Sc6Si2GeBr6 (C2/m)

Sc6Si2GeBr6 was built from Sc2GeAt2 (R-3m; itself a constructed crystal) by replacing At by Br, then replacing 66.7% of the Ge by Si in an ordered pattern.

VASP relaxed the cell in r2SCAN+D3(BJ), with PBE PAW potentials (Si, Sc_sv, Ge_d, Br), a 500 eV cutoff, Gaussian smearing of 0.1 eV. A copy was also relaxed with rev-vdW-DF2 (Quantum ESPRESSO).

Computing times, on virtual CPUs of a shared Intel Xeon server
Method | k-points | One run
r2SCAN+D3(BJ) (VASP) | 6×6×3 | not given
rev-vdW-DF2 (Quantum ESPRESSO) | 6×6×3 | 7.7 min on 8 CPUs
One run is the wall time to compute the 15-atom cell from scratch, at fixed geometry with those k-points, plus any analysis of its bands, orbitals and charges, which differs between methods.

The formation energy's elemental references include the Br2 molecule. The density of states is a broadened average over interpolated bands, and can be 20% or more from the value at the Fermi level itself.

Property | Method and value
Formation energy (eV/atom) | r2SCAN+D3(BJ) gives −1.597, rev-vdW-DF2 gives −1.479
Volume per atom (Å³) | r2SCAN+D3(BJ) gives 24.36, rev-vdW-DF2 gives 24.24
Density of states within 0.4 eV of E_F (states/eV per atom) | r2SCAN+D3(BJ) gives 0.18, rev-vdW-DF2 gives 0.25

It has no band gap in r2SCAN+D3(BJ), and the states at the Fermi level are mainly Sc d.

The crystal is monoclinic, C2/m (No. 12), with a = 6.639 Å, b = 11.498 Å, c = 9.826 Å, β = 103.0°. Its sites are Sc 8j (0.386, 0.3327, 0.159), 4i (0.387, 0, 0.159); Si 4g (0, 1/3, 0); Ge 2a (0, 0, 0); Br 8j (0.278, 0.1666, 0.334), 4i (0.222, 0, 0.666).